Relaxed structures from a DFT study of interstitial Cu at the Σ13 (510)[001] symmetric tilt grain boundary in diamond-cubic Si

They can include metastable forms and reference structures, such as a clean host or a free molecule. Learned potentials proposed many of the starting structures, and made any amorphous part.

A periodic cell (CuSi232), relaxed in r2SCAN:
233
Lattice="10.8885 0 0 5.4442 13.8801 0 0 0 31.4618" pbc="T T T"
Si 4.962 6.44 0.259
Si 10.407 6.439 0.259
Si 5.718 10.159 0.324
Si 11.162 10.159 0.324
Si 3.943 8.55 0.559
Si 9.387 8.55 0.558
Si 3.21 4.977 0.98
Si 8.654 4.977 0.981
Si 5.824 2.308 1.053
Si 11.268 2.309 1.053
Si 6.887 6.317 1.778
Si 12.331 6.316 1.779
Si 7.921 12.928 2.033
Si 13.365 12.928 2.032
Si 11.67 11.207 2.35
Si 6.225 11.206 2.35
Si 4.462 3.708 2.454
Si 9.906 3.708 2.454
Si 8.321 8.036 2.652
Si 13.765 8.035 2.653
Si 1.499 1.053 2.788
Si 6.943 1.053 2.789
Si 9.793 12.293 3.36
Si 15.237 12.293 3.359
Si 5.729 5.317 3.529
Si 11.173 5.317 3.53
Si 2.972 2.585 3.89
Si 8.417 2.585 3.89
Si 7.151 9.682 3.875
Si 12.595 9.683 3.875
Si 4.29 6.995 4.339
Si 9.734 6.996 4.337
Si 0.173 0.069 4.452
Si 5.617 0.069 4.453
Si 1.683 4.234 5.026
Si 7.127 4.236 5.024
Si 8.524 11.194 5.019
Si 13.968 11.194 5.019
Si 5.71 8.585 5.409
Si 11.154 8.586 5.407
Si 4.299 1.613 5.576
Si 9.744 1.612 5.576
Si 3 5.909 6.006
Si 8.444 5.911 6.004
Si 7.072 12.827 5.981
Si 12.515 12.826 5.983
Si 5.711 3.205 6.605
Si 11.155 3.203 6.608
Si 4.42 10.146 6.608
Si 9.863 10.145 6.609
Si 7.054 7.503 7.049
Si 12.5 7.504 7.045
Si 2.963 0.509 7.14
Si 8.408 0.509 7.14
Si 4.351 4.851 7.612
Si 9.794 4.853 7.607
Si 5.747 11.783 7.641
Si 11.189 11.782 7.643
Si 1.628 2.113 8.204
Si 7.072 2.115 8.198
Si 8.465 9.064 8.157
Si 13.91 9.064 8.155
Si 5.688 6.455 8.67
Si 11.133 6.456 8.663
Si 15.228 13.342 8.75
Si 9.78 13.342 8.751
Si 2.99 3.759 9.21
Si 8.433 3.762 9.203
Si 7.143 10.703 9.192
Si 12.588 10.702 9.191
Si 5.718 1.055 9.796
Si 11.162 1.056 9.803
Si 4.348 8.024 9.819
Si 9.793 8.018 9.816
Si 7.02 5.348 10.239
Si 12.467 5.355 10.232
Si 8.437 12.263 10.388
Si 13.888 12.259 10.384
Si 4.405 2.724 10.796
Si 9.848 2.734 10.788
Si 5.802 9.658 10.781
Si 11.248 9.65 10.778
Si 2.898 6.901 11.351
Si 8.342 6.898 11.351
Si 12.474 13.855 11.441
Si 7.012 13.845 11.461
Si 5.695 4.373 11.929
Si 11.139 4.384 11.919
Si 4.432 11.169 11.928
Si 9.878 11.165 11.917
Si 2.982 1.652 12.284
Si 8.446 1.653 12.282
Si 7.073 8.557 12.438
Si 12.515 8.556 12.444
Si 4.222 5.916 13.016
Si 9.664 5.916 13.02
Si 5.603 12.821 13.145
Si 11.076 12.815 13.108
Si 1.736 3.27 13.366
Si 7.183 3.255 13.376
Si 8.947 9.647 13.445
Si 14.395 9.641 13.449
Si 5.202 7.922 13.767
Si 10.641 7.926 13.772
Si 4.189 0.627 14.001
Si 9.619 0.649 14.021
Si 11.344 2.02 14.83
Si 3.098 4.678 14.757
Si 8.541 4.676 14.762
Si 5.916 1.976 14.865
Si 6.641 12.299 15.248
Si 12.124 12.295 15.21
Si 7.692 0.524 15.546
Si 8.416 10.695 15.464
Si 13.9 10.691 15.476
Si 2.185 0.538 15.559
Si 4.987 3.776 16.049
Si 5.747 7.486 15.987
Si 11.197 7.489 15.99
Si 10.431 3.785 16.06
Cu 4.605 0.074 16.333
Si 6.767 5.376 16.29
Si 12.216 5.379 16.29
Si 7.503 8.942 16.709
Si 12.946 8.955 16.713
Si 10.328 11.593 16.746
Si 4.892 11.604 16.785
Si 3.825 7.613 17.511
Si 9.273 7.609 17.508
Si 2.788 1.011 17.782
Si 8.25 0.986 17.757
Si 4.504 2.719 18.076
Si 9.935 2.715 18.076
Si 6.255 10.208 18.187
Si 11.715 10.235 18.199
Si 2.397 5.889 18.383
Si 7.839 5.887 18.385
Si 9.213 12.873 18.548
Si 14.67 12.865 18.52
Si 0.907 1.64 19.114
Si 6.377 1.625 19.081
Si 4.989 8.602 19.265
Si 10.434 8.618 19.254
Si 3.57 4.244 19.607
Si 9.011 4.239 19.606
Si 7.733 11.321 19.632
Si 13.201 11.346 19.637
Si 6.428 6.924 20.071
Si 11.871 6.933 20.064
Si 15.985 13.848 20.192
Si 10.553 13.861 20.194
Si 2.204 2.731 20.758
Si 7.641 2.724 20.752
Si 9.038 9.685 20.76
Si 14.482 9.686 20.761
Si 5.012 5.333 21.144
Si 10.454 5.337 21.136
Si 6.417 12.309 21.317
Si 11.865 12.311 21.317
Si 3.65 1.093 21.725
Si 9.092 1.092 21.723
Si 7.72 8.007 21.736
Si 13.163 8.008 21.735
Si 6.301 3.771 22.343
Si 11.744 3.778 22.342
Si 5.008 10.715 22.344
Si 10.454 10.717 22.341
Si 3.663 6.414 22.779
Si 9.108 6.412 22.778
Si 7.755 13.41 22.878
Si 13.198 13.412 22.883
Si 6.37 9.064 23.34
Si 11.813 9.064 23.339
Si 4.979 2.135 23.385
Si 10.424 2.136 23.38
Si 2.256 4.854 23.891
Si 7.7 4.851 23.89
Si 9.091 11.804 23.936
Si 14.533 11.804 23.937
Si 5.033 7.459 24.397
Si 10.477 7.458 24.396
Si 0.942 0.575 24.494
Si 6.385 0.575 24.499
Si 3.578 3.215 24.93
Si 9.023 3.214 24.928
Si 7.732 10.153 24.935
Si 13.174 10.153 24.935
Si 10.442 12.86 25.539
Si 15.886 12.861 25.537
Si 6.372 5.894 25.551
Si 11.815 5.895 25.552
Si 3.698 8.56 25.963
Si 9.143 8.56 25.963
Si 2.289 1.654 26.132
Si 7.734 1.655 26.133
Si 4.919 4.261 26.518
Si 10.363 4.261 26.517
Si 6.314 11.183 26.516
Si 11.757 11.181 26.517
Si 7.823 7.015 27.084
Si 13.268 7.015 27.085
Si 3.706 0.062 27.204
Si 9.151 0.062 27.204
Si 5.025 9.531 27.649
Si 10.469 9.53 27.65
Si 6.29 2.749 27.665
Si 11.734 2.748 27.664
Si 7.713 12.262 28.011
Si 13.158 12.262 28.011
Si 3.648 5.359 28.178
Si 9.092 5.359 28.178
Si 6.498 7.998 28.75
Si 11.942 7.997 28.751
Si 5.121 1.1 28.888
Si 10.566 1.1 28.888
Si 8.979 10.652 29.086
Si 14.423 10.652 29.086
Si 1.773 4.271 29.189
Si 7.216 4.271 29.19
Si 5.521 5.992 29.507
Si 10.965 5.992 29.507
Si 6.554 13.259 29.763
Si 11.998 13.26 29.762
Si 7.618 9.25 30.486
Si 13.062 9.25 30.486
Si 4.788 11.919 30.56
Si 10.232 11.919 30.559
Si 4.054 1.611 30.982
Si 9.498 1.611 30.982
Si 2.279 3.22 31.214
Si 7.723 3.22 31.215
Si 8.479 13.38 31.281
Si 13.923 13.38 31.281

A periodic cell (CuSi232), relaxed in r2SCAN:
233
Lattice="10.8885 0 0 5.4442 13.8801 0 0 0 31.4618" pbc="T T T"
Si 5.051 6.432 0.224
Si 10.495 6.432 0.224
Si 5.807 10.151 0.289
Si 11.251 10.152 0.29
Si 4.032 8.543 0.524
Si 9.476 8.543 0.523
Si 3.298 4.971 0.945
Si 8.743 4.971 0.945
Si 5.912 2.302 1.018
Si 11.357 2.302 1.018
Si 6.976 6.31 1.743
Si 12.421 6.31 1.743
Si 8.009 12.922 1.997
Si 13.454 12.922 1.997
Si 6.314 11.202 2.313
Si 11.759 11.201 2.314
Si 4.551 3.703 2.418
Si 9.996 3.703 2.418
Si 8.41 8.03 2.616
Si 13.854 8.03 2.617
Si 1.588 1.048 2.753
Si 7.033 1.048 2.752
Si 9.883 12.288 3.323
Si 15.327 12.288 3.323
Si 5.818 5.311 3.494
Si 11.262 5.312 3.494
Si 7.241 9.678 3.838
Si 12.685 9.678 3.839
Si 3.062 2.58 3.854
Si 8.506 2.58 3.854
Si 4.38 6.991 4.302
Si 9.825 6.992 4.301
Si 0.262 0.064 4.417
Si 5.707 0.064 4.416
Si 1.773 4.23 4.988
Si 7.218 4.23 4.988
Si 8.614 11.19 4.982
Si 14.058 11.191 4.983
Si 5.799 8.583 5.37
Si 11.243 8.582 5.372
Si 4.389 1.609 5.54
Si 9.832 1.608 5.539
Si 7.162 12.822 5.944
Si 12.605 12.823 5.945
Si 3.089 5.907 5.968
Si 8.534 5.908 5.966
Si 5.801 3.199 6.57
Si 11.244 3.2 6.569
Si 4.511 10.143 6.571
Si 9.954 10.142 6.571
Si 7.146 7.503 7.007
Si 12.59 7.501 7.01
Si 3.053 0.505 7.102
Si 8.496 0.505 7.103
Si 4.442 4.85 7.57
Si 9.884 4.85 7.569
Si 5.838 11.78 7.606
Si 11.278 11.781 7.605
Si 8.555 9.062 8.119
Si 13.999 9.063 8.117
Si 1.718 2.111 8.162
Si 7.161 2.11 8.166
Si 5.777 6.458 8.624
Si 11.222 6.453 8.627
Si 9.87 13.339 8.714
Si 15.318 13.339 8.71
Si 3.08 3.759 9.164
Si 8.524 3.76 9.164
Si 7.235 10.702 9.158
Si 12.677 10.702 9.153
Si 5.805 1.05 9.765
Si 11.252 1.052 9.76
Si 4.44 8.023 9.779
Si 9.884 8.019 9.778
Si 7.112 5.355 10.19
Si 12.558 5.35 10.194
Si 13.976 12.261 10.346
Si 8.531 12.262 10.354
Si 9.941 2.731 10.746
Si 5.893 9.655 10.746
Si 11.337 9.652 10.742
Si 4.488 2.725 10.751
Si 2.986 6.903 11.308
Si 8.432 6.9 11.312
Si 7.104 13.846 11.418
Si 12.56 13.849 11.414
Si 5.773 4.388 11.867
Si 11.235 4.376 11.881
Si 4.519 11.167 11.888
Si 9.972 11.166 11.889
Si 3.071 1.652 12.243
Si 8.534 1.653 12.237
Si 7.164 8.557 12.406
Si 12.609 8.559 12.405
Si 4.308 5.921 12.973
Si 9.767 5.921 12.972
Si 5.697 12.816 13.098
Si 11.188 12.791 13.102
Si 1.823 3.26 13.343
Si 7.297 3.308 13.296
Si 9.042 9.644 13.414
Si 14.484 9.645 13.416
Si 5.29 7.923 13.733
Si 10.738 7.926 13.734
Si 4.291 0.61 13.917
Si 9.701 0.641 13.976
Si 6.091 1.984 14.745
Si 3.188 4.689 14.724
Si 8.648 4.694 14.721
Si 11.397 2.025 14.799
Si 6.742 12.266 15.191
Si 12.209 12.297 15.218
Si 8.541 10.694 15.441
Si 13.978 10.688 15.446
Si 2.173 0.532 15.55
Si 7.804 0.517 15.502
Si 5.09 3.822 16.01
Si 10.507 3.793 16.03
Si 5.84 7.482 15.953
Si 11.287 7.485 15.953
Cu 4.225 1.528 16.073
Si 6.892 5.386 16.256
Si 12.3 5.374 16.255
Si 7.6 8.941 16.676
Si 13.042 8.938 16.68
Si 4.985 11.596 16.747
Si 10.434 11.608 16.744
Si 3.919 7.598 17.477
Si 9.367 7.603 17.476
Si 8.346 0.98 17.717
Si 2.801 0.891 17.811
Si 10.014 2.717 18.042
Si 4.637 2.729 18.087
Si 6.347 10.2 18.157
Si 11.793 10.207 18.157
Si 2.479 5.884 18.345
Si 7.937 5.883 18.361
Si 9.31 12.811 18.509
Si 14.758 12.855 18.483
Si 6.486 1.604 19.065
Si 0.978 1.654 19.101
Si 5.078 8.593 19.23
Si 10.526 8.596 19.231
Si 3.627 4.233 19.577
Si 9.098 4.229 19.583
Si 7.831 11.297 19.614
Si 13.283 11.326 19.594
Si 6.512 6.912 20.038
Si 11.959 6.914 20.039
Si 10.632 13.84 20.151
Si 16.071 13.835 20.161
Si 2.281 2.72 20.746
Si 7.738 2.709 20.733
Si 9.125 9.657 20.737
Si 14.569 9.675 20.725
Si 5.098 5.314 21.104
Si 10.543 5.322 21.113
Si 6.507 12.294 21.284
Si 11.952 12.296 21.278
Si 3.738 1.078 21.69
Si 9.185 1.075 21.7
Si 7.806 7.985 21.711
Si 13.254 7.995 21.703
Si 6.386 3.756 22.311
Si 11.828 3.769 22.327
Si 5.095 10.703 22.31
Si 10.542 10.701 22.309
Si 3.752 6.398 22.744
Si 9.195 6.395 22.753
Si 7.843 13.397 22.847
Si 13.283 13.395 22.849
Si 6.456 9.052 23.308
Si 11.903 9.051 23.307
Si 5.064 2.121 23.352
Si 10.512 2.12 23.357
Si 2.344 4.845 23.867
Si 7.786 4.836 23.86
Si 9.18 11.791 23.902
Si 14.621 11.791 23.904
Si 5.121 7.445 24.363
Si 10.565 7.447 24.365
Si 1.033 0.561 24.466
Si 6.472 0.561 24.465
Si 3.666 3.203 24.898
Si 9.109 3.2 24.9
Si 7.819 10.141 24.902
Si 13.263 10.139 24.903
Si 6.459 5.882 25.52
Si 11.903 5.886 25.525
Si 5.085 12.848 25.505
Si 10.529 12.848 25.506
Si 3.786 8.547 25.93
Si 9.231 8.549 25.931
Si 2.378 1.643 26.102
Si 7.82 1.641 26.102
Si 5.007 4.25 26.486
Si 10.451 4.25 26.485
Si 6.402 11.171 26.483
Si 11.846 11.17 26.484
Si 7.912 7.004 27.052
Si 13.356 7.006 27.056
Si 3.795 0.051 27.172
Si 9.239 0.051 27.171
Si 6.378 2.738 27.633
Si 11.823 2.738 27.632
Si 5.113 9.52 27.615
Si 10.557 9.52 27.617
Si 7.801 12.252 27.977
Si 13.245 12.251 27.977
Si 3.737 5.348 28.146
Si 9.181 5.349 28.145
Si 6.587 7.988 28.716
Si 12.031 7.989 28.719
Si 5.21 1.09 28.855
Si 10.654 1.09 28.855
Si 9.067 10.643 29.053
Si 14.512 10.642 29.052
Si 1.861 4.262 29.156
Si 7.305 4.262 29.156
Si 5.61 5.983 29.473
Si 11.054 5.983 29.473
Si 6.643 13.251 29.728
Si 12.087 13.25 29.728
Si 7.706 9.242 30.452
Si 13.151 9.242 30.453
Si 4.877 11.91 30.525
Si 10.321 11.911 30.526
Si 4.143 1.604 30.948
Si 9.587 1.603 30.948
Si 2.367 3.212 31.181
Si 7.812 3.211 31.181
Si 8.568 13.373 31.246
Si 14.012 13.372 31.246
